Relaxed structures: Fdd2 Ag2O3(010) on P-1 HfZrO4(001) [baddeleyite (001)]

3 cells of Ag2O3(010) on 2 of HfZrO4(001), with [10-3] along [1-10]; the film is strained by −2.3% and −4.4% in the plane and +3.1% along its normal. The learned potential PET-MAD placed the film on the substrate, for up to three pairs of terminations. DFT then relaxed up to 6 Å on each side of the interface, with the rest of the substrate held and the rest of the film rigid, and the same atoms of each slab alone.

The interface (42 Ag, 16 Hf, 127 O and 16 Zr atoms), relaxed in r2SCAN+rVV10:
201
Lattice="-5.1058 5.1936 0 -5.1307 -5.1936 0 0 0 57.6" pbc="T T F"
O -7.438 -1.474 6.938
O -2.32 -1.474 6.938
O -5.143 -4.119 7.281
O -5.13 1.075 7.281
Zr -8.68 -0.184 7.834
Zr -3.561 -0.184 7.834
Hf -6.309 -2.714 8.115
Hf -6.297 2.479 8.115
O -4.774 -1.516 8.597
O -4.761 3.677 8.597
O -7.875 1.356 9.004
O -2.757 1.356 9.004
O -7.499 -1.195 9.508
O -2.381 -1.195 9.508
O -5.559 -3.468 10.045
O -5.547 1.725 10.045
Hf -3.865 -2.338 10.419
Hf -3.852 2.856 10.419
Zr -6.73 0.26 10.801
Zr -1.612 0.26 10.801
O -5.064 -0.885 11.165
O -5.051 4.308 11.165
O -8.319 1.36 11.76
O -3.2 1.36 11.76
O -7.856 -1.332 12.07
O -2.737 -1.332 12.07
O -6.02 0.894 12.756
O -0.902 0.894 12.756
Zr -9.411 -0.194 13.031
Zr -4.292 -0.194 13.031
Hf -7.201 -2.783 13.459
Hf -7.189 2.41 13.459
O -5.474 -1.713 13.736
O -5.461 3.48 13.736
O -8.753 1.296 14.44
O -3.635 1.296 14.44
O -8.27 -1.251 14.656
O -3.152 -1.251 14.656
O -6.444 -3.435 15.359
O -6.431 1.758 15.359
Hf -4.716 -2.366 15.636
Hf -4.704 2.828 15.636
Zr -7.612 0.239 16.064
Zr -2.494 0.239 16.064
O -5.885 -0.85 16.34
O -5.872 4.344 16.34
O -4.086 -3.826 17.052
O -4.074 1.368 17.052
O -8.694 -1.334 17.268
O -3.575 -1.334 17.268
O -6.883 0.883 17.98
O -1.764 0.883 17.98
Zr -5.155 -0.206 18.255
Zr -5.142 4.988 18.255
Hf -2.945 -2.794 18.683
Hf -2.933 2.399 18.683
O -6.336 -1.725 18.96
O -6.324 3.469 18.96
O -4.51 -3.909 19.664
O -4.497 1.284 19.664
O -4.014 -1.262 19.88
O -4.002 3.932 19.88
O -7.294 1.747 20.583
O -2.175 1.747 20.583
Hf -5.579 -2.377 20.86
Hf -5.566 2.817 20.86
Zr -8.475 0.228 21.288
Zr -3.357 0.228 21.288
O -6.747 -0.861 21.563
O -1.629 -0.861 21.563
O -4.938 -3.845 22.277
O -4.951 1.343 22.278
O -4.44 -1.345 22.543
O -4.436 3.836 22.475
O -2.622 0.85 23.168
O -7.725 0.904 23.214
Zr -6.027 -0.228 23.51
Zr -0.884 -0.213 23.48
Hf -3.834 2.354 23.859
Hf -3.802 -2.817 23.951
O -7.173 -1.835 24.018
O -2.141 -1.623 24.329
O -5.327 -3.973 24.872
O -5.383 1.302 24.895
O -4.785 3.87 25.075
O -4.894 -1.24 25.242
O -2.984 1.487 25.73
O -8.153 1.716 25.831
Hf -6.486 -2.481 25.93
Hf -6.449 2.809 26.099
O -7.537 -0.98 26.586
Zr -9.175 0.117 26.599
Zr -4.21 0.26 26.646
O -2.933 -1.262 27.298
O -5.857 1.213 27.389
O -5.546 4.141 27.41
O -5.626 -3.289 27.528
O -3.245 1.345 28.514
O -8.486 0.131 28.63
Ag -1.739 -0.576 28.795
Ag -6.83 -2.56 29
Ag -6.897 1.25 29.108
O -5.487 -1.186 29.439
O -5.496 2.395 29.818
O -0.599 0.461 29.997
Ag -4.204 0.996 30.245
Ag -4.137 -2.318 30.286
Ag -9.303 -0.666 30.301
O -2.9 -0.527 30.533
O -7.846 -2.014 30.65
O -7.903 1.468 30.805
O -5.403 -3.01 31.902
O -5.346 0.479 31.864
O -5.289 3.89 31.899
Ag -6.771 -1.623 32.338
Ag -1.643 0.036 32.286
Ag -6.752 1.853 32.381
O -2.989 1.327 32.876
O -3.001 -2.071 33.001
O -8.115 -0.352 32.964
Ag -4.367 -3.362 33.596
Ag -4.336 0.088 33.573
Ag -4.318 3.554 33.604
O -5.765 -1.263 34.064
O -0.643 0.468 34.064
O -5.757 2.199 34.064
O -3.202 -0.398 35.204
O -8.316 1.333 35.204
O -3.193 3.064 35.204
Ag -6.923 -0.742 35.662
Ag -1.8 0.989 35.662
Ag -6.915 2.72 35.662
O -5.58 -2.938 36.296
O -5.572 0.524 36.296
O -5.564 3.987 36.296
Ag -4.228 -4.219 36.92
Ag -4.22 -0.756 36.92
Ag -4.211 2.706 36.92
O -2.795 -2.135 37.39
O -7.909 -0.404 37.39
O -2.787 1.328 37.39
O -5.36 -4.731 38.527
O -5.351 -1.269 38.527
O -5.343 2.193 38.527
Ag -6.783 -3.354 38.998
Ag -1.661 -1.623 38.998
Ag -6.775 0.108 38.998
O -8.138 -2.075 39.62
O -3.015 -0.344 39.62
O -8.13 1.388 39.62
Ag -4.363 -1.612 40.255
Ag -9.477 0.119 40.255
Ag -4.355 1.851 40.255
O -5.769 -2.994 40.714
O -5.761 0.468 40.714
O -5.752 3.93 40.714
O -3.206 -2.13 41.854
O -8.32 -0.398 41.854
O -3.198 1.333 41.854
Ag -6.927 -2.473 42.312
Ag -1.805 -0.742 42.312
Ag -6.919 0.989 42.312
O -5.584 -4.669 42.946
O -5.576 -1.207 42.946
O -5.568 2.256 42.946
Ag -4.224 -2.487 43.57
Ag -9.338 -0.756 43.57
Ag -4.215 0.975 43.57
O -7.913 -2.135 44.04
O -2.791 -0.404 44.04
O -7.905 1.328 44.04
O -5.356 -3 45.177
O -5.347 0.462 45.177
O -5.339 3.924 45.177
Ag -6.75 -1.612 45.649
Ag -1.628 0.119 45.649
Ag -6.742 1.85 45.649
O -3 -2.075 46.227
O -8.114 -0.344 46.227
O -2.992 1.387 46.227
Ag -4.332 -3.36 46.892
Ag -4.324 0.103 46.892
Ag -4.316 3.565 46.892
O -5.76 -1.245 47.404
O -0.638 0.486 47.404
O -5.752 2.218 47.404
O -3.162 -0.495 48.385
O -8.276 1.236 48.385
O -3.154 2.967 48.385
Ag -6.984 -0.874 49.038
Ag -1.861 0.857 49.038
Ag -6.975 2.588 49.038
O -5.627 -3.127 49.98
O -5.618 0.335 49.98
O -5.61 3.797 49.98
Ag -4.327 -1.148 50.258
Ag -9.441 0.583 50.258
Ag -4.319 2.314 50.258
O -3.074 -2.66 50.651
O -8.188 -0.928 50.651
O -3.066 0.803 50.651

The strained slab of Fdd2 Ag2O3(010) alone (42 Ag and 63 O atoms), relaxed in r2SCAN+rVV10:
105
Lattice="-5.1058 5.1936 0 -5.1307 -5.1936 0 0 0 35.84" pbc="T T F"
O -2.944 -2.544 6.912
O -8.056 -0.816 6.913
O -2.934 0.916 6.913
Ag -6.785 -2.83 7.327
Ag -1.663 -1.098 7.326
Ag -6.778 0.632 7.327
O -5.484 -1.405 7.665
O -0.361 0.327 7.663
O -5.476 2.058 7.664
Ag -4.109 -2.651 8.511
Ag -9.223 -0.92 8.511
Ag -4.1 0.812 8.511
O -7.913 -2.265 9.148
O -2.791 -0.534 9.148
O -7.904 1.198 9.147
O -5.309 -3.022 10.135
O -5.3 0.44 10.135
O -5.292 3.903 10.135
Ag -6.739 -1.693 10.664
Ag -1.617 0.038 10.664
Ag -6.731 1.769 10.664
O -2.954 -2.16 11.319
O -8.068 -0.428 11.319
O -2.946 1.303 11.319
Ag -4.325 -3.413 11.885
Ag -4.316 0.05 11.885
Ag -4.308 3.512 11.885
O -5.731 -1.296 12.363
O -0.609 0.435 12.363
O -5.723 2.167 12.363
O -3.168 -0.431 13.502
O -8.282 1.3 13.502
O -3.16 3.031 13.502
Ag -6.889 -0.775 13.96
Ag -1.767 0.956 13.96
Ag -6.881 2.688 13.96
O -5.546 -2.971 14.594
O -5.538 0.491 14.594
O -5.53 3.954 14.594
Ag -4.186 -0.789 15.219
Ag -9.3 0.942 15.219
Ag -4.178 2.673 15.219
O -2.761 -2.167 15.688
O -7.875 -0.436 15.688
O -2.753 1.295 15.688
O -5.326 -4.764 16.826
O -5.318 -1.302 16.826
O -5.309 2.16 16.826
Ag -6.749 -3.387 17.297
Ag -6.741 0.075 17.297
Ag -6.733 3.537 17.297
O -8.104 -2.108 17.919
O -2.982 -0.376 17.919
O -8.096 1.355 17.919
Ag -4.329 -1.645 18.553
Ag -9.443 0.087 18.553
Ag -4.321 1.818 18.553
O -5.735 -3.027 19.013
O -5.727 0.435 19.013
O -5.719 3.898 19.013
O -3.172 -2.162 20.152
O -8.286 -0.431 20.152
O -3.164 1.3 20.152
Ag -6.893 -2.506 20.61
Ag -1.771 -0.775 20.61
Ag -6.885 0.956 20.61
O -5.55 -4.702 21.244
O -5.542 -1.24 21.244
O -5.534 2.223 21.244
Ag -4.19 -2.52 21.869
Ag -9.304 -0.789 21.869
Ag -4.182 0.942 21.869
O -7.879 -2.167 22.338
O -2.757 -0.436 22.338
O -7.871 1.295 22.338
O -5.322 -3.033 23.476
O -5.314 0.429 23.476
O -5.305 3.892 23.476
Ag -6.716 -1.645 23.947
Ag -1.594 0.086 23.947
Ag -6.708 1.818 23.947
O -2.966 -2.108 24.526
O -8.081 -0.377 24.526
O -2.958 1.354 24.526
Ag -4.298 -3.392 25.19
Ag -4.29 0.07 25.19
Ag -4.282 3.532 25.19
O -5.726 -1.278 25.702
O -0.604 0.454 25.702
O -5.718 2.185 25.702
O -3.128 -0.528 26.684
O -8.242 1.203 26.684
O -3.12 2.934 26.684
Ag -6.95 -0.907 27.337
Ag -1.827 0.824 27.337
Ag -6.941 2.555 27.337
O -5.593 -3.16 28.279
O -5.585 0.302 28.279
O -5.576 3.765 28.279
Ag -4.294 -1.181 28.556
Ag -9.408 0.551 28.556
Ag -4.285 2.282 28.556
O -3.041 -2.692 28.95
O -8.155 -0.961 28.95
O -3.032 0.77 28.95

The interface (42 Ag, 16 Hf, 127 O and 16 Zr atoms), relaxed in r2SCAN+rVV10:
201
Lattice="-5.1058 5.1936 0 -5.1307 -5.1936 0 0 0 57.6" pbc="T T F"
O -7.01 -1.061 6.976
O -1.892 -1.061 6.976
O -4.662 -3.581 7.296
O -4.649 1.612 7.296
Hf -3.125 -2.327 7.899
Hf -3.113 2.866 7.899
Zr -5.858 0.219 8.104
Zr -0.74 0.219 8.104
O -4.362 -1.016 8.64
O -4.349 4.178 8.64
O -7.433 1.336 9.036
O -2.315 1.336 9.036
O -7.093 -1.351 9.558
O -1.974 -1.351 9.558
O -5.138 -4.221 10.075
O -5.126 0.973 10.075
Zr -8.574 -0.189 10.469
Zr -3.456 -0.189 10.469
Hf -6.318 -2.779 10.851
Hf -6.305 2.415 10.851
O -4.654 -1.647 11.216
O -4.642 3.546 11.216
O -7.881 1.329 11.802
O -2.763 1.329 11.802
O -7.433 -1.22 12.119
O -2.314 -1.22 12.119
O -5.581 -3.424 12.79
O -5.569 1.769 12.79
Hf -3.854 -2.354 13.067
Hf -3.841 2.839 13.067
Zr -6.75 0.25 13.495
Zr -1.632 0.25 13.495
O -5.022 -0.838 13.77
O -5.01 4.355 13.77
O -8.329 1.379 14.482
O -3.211 1.379 14.482
O -7.831 -1.323 14.698
O -2.713 -1.323 14.698
O -6.02 0.894 15.411
O -0.902 0.894 15.411
Zr -9.411 -0.194 15.686
Zr -4.292 -0.194 15.686
Hf -7.201 -2.783 16.114
Hf -7.189 2.41 16.114
O -5.474 -1.713 16.391
O -5.461 3.48 16.391
O -8.753 1.296 17.094
O -3.635 1.296 17.094
O -8.27 -1.251 17.31
O -3.152 -1.251 17.31
O -6.444 -3.435 18.014
O -6.431 1.758 18.014
Hf -4.716 -2.366 18.291
Hf -4.704 2.828 18.291
Zr -7.612 0.239 18.719
Zr -2.494 0.239 18.719
O -5.885 -0.85 18.994
O -5.872 4.344 18.994
O -4.086 -3.826 19.706
O -4.074 1.368 19.706
O -8.694 -1.334 19.922
O -3.575 -1.334 19.922
O -6.883 0.883 20.635
O -1.764 0.883 20.635
Zr -5.155 -0.206 20.91
Zr -5.142 4.988 20.91
Hf -2.945 -2.794 21.338
Hf -2.933 2.399 21.338
O -6.336 -1.725 21.615
O -6.324 3.469 21.615
O -4.502 -3.913 22.329
O -4.499 1.287 22.284
O -4.008 -1.258 22.495
O -4.01 3.928 22.599
O -2.161 1.759 23.21
O -7.286 1.711 23.272
Hf -5.559 -2.371 23.544
Hf -5.594 2.835 23.516
Zr -3.349 0.23 23.854
Zr -8.502 0.225 24.031
O -1.573 -0.771 24.134
O -6.834 -1.003 24.401
O -4.887 1.359 24.812
O -4.912 -3.792 24.965
O -4.373 -1.269 25.056
O -4.481 3.853 25.36
O -2.59 1.044 25.817
O -7.765 0.723 25.942
Zr -5.862 -0.002 26.039
Zr -1.13 -0.313 26.168
O -2.159 -1.895 26.617
Hf -3.7 2.448 26.625
Hf -3.889 -2.923 26.706
O -5.343 -1.449 27.361
O -5.238 1.575 27.365
O -5.211 -4.404 27.487
O -7.855 -2.173 28.292
O -7.931 1.444 28.475
O -2.542 -0.277 28.593
Ag -6.374 2.568 28.938
Ag -6.364 -0.926 29.037
Ag -1.159 0.987 29.177
O -4.977 3.828 29.42
O -5.066 0.358 29.733
O -4.972 -2.902 29.79
Ag -3.57 -0.783 30.244
Ag -3.634 2.637 30.153
Ag -8.734 0.968 30.26
O -2.148 -2.123 30.703
O -7.361 -0.46 30.702
O -2.232 1.342 30.802
O -4.713 2.204 31.828
O -4.754 -4.747 31.87
O -4.712 -1.278 31.876
Ag -6.146 0.073 32.309
Ag -6.128 3.55 32.316
Ag -6.167 -3.362 32.357
O -7.496 1.341 32.929
O -7.5 -2.093 32.996
O -2.367 -0.389 32.966
Ag -3.723 -1.653 33.578
Ag -8.844 0.079 33.573
Ag -3.725 1.819 33.569
O -5.152 -3.003 34.044
O -5.143 0.459 34.044
O -5.135 3.921 34.044
O -2.589 -2.139 35.184
O -7.703 -0.407 35.184
O -2.58 1.324 35.184
Ag -6.31 -2.482 35.642
Ag -1.187 -0.751 35.642
Ag -6.301 0.98 35.642
O -4.967 -4.678 36.276
O -4.959 -1.216 36.276
O -4.95 2.246 36.276
Ag -3.606 -2.497 36.9
Ag -8.72 -0.765 36.9
Ag -3.598 0.966 36.9
O -7.296 -2.144 37.37
O -2.173 -0.413 37.37
O -7.287 1.318 37.37
O -4.738 -3.009 38.507
O -4.73 0.453 38.507
O -4.722 3.915 38.507
Ag -6.162 -1.632 38.978
Ag -1.039 0.099 38.978
Ag -6.153 1.83 38.978
O -2.402 -2.084 39.6
O -7.516 -0.353 39.6
O -2.394 1.378 39.6
Ag -3.75 -3.352 40.235
Ag -3.742 0.11 40.235
Ag -3.733 3.573 40.235
O -5.156 -4.735 40.694
O -5.148 -1.272 40.694
O -5.139 2.19 40.694
O -7.707 -2.139 41.834
O -2.584 -0.407 41.834
O -7.699 1.324 41.834
Ag -6.306 -0.751 42.292
Ag -1.183 0.98 42.292
Ag -6.297 2.711 42.292
O -4.963 -2.947 42.926
O -4.954 0.515 42.926
O -4.946 3.978 42.926
Ag -3.602 -0.765 43.55
Ag -8.716 0.966 43.55
Ag -3.594 2.697 43.55
O -2.178 -2.144 44.02
O -7.292 -0.413 44.02
O -2.169 1.318 44.02
O -4.743 -4.741 45.157
O -4.734 -1.278 45.157
O -4.726 2.184 45.157
Ag -6.137 -3.352 45.629
Ag -6.128 0.11 45.629
Ag -6.12 3.573 45.629
O -7.501 -2.084 46.207
O -2.379 -0.353 46.207
O -7.493 1.378 46.207
Ag -3.711 -1.638 46.872
Ag -8.825 0.093 46.872
Ag -3.702 1.825 46.872
O -5.147 -2.985 47.384
O -5.138 0.477 47.384
O -5.13 3.94 47.384
O -2.549 -2.236 48.365
O -7.663 -0.504 48.365
O -2.54 1.227 48.365
Ag -6.37 -2.615 49.018
Ag -1.248 -0.883 49.018
Ag -6.362 0.848 49.018
O -5.013 -4.868 49.96
O -5.005 -1.405 49.96
O -4.997 2.057 49.96
Ag -3.714 -2.888 50.238
Ag -8.828 -1.157 50.238
Ag -3.706 0.574 50.238
O -7.575 -2.669 50.631
O -2.453 -0.938 50.631
O -7.567 0.794 50.631
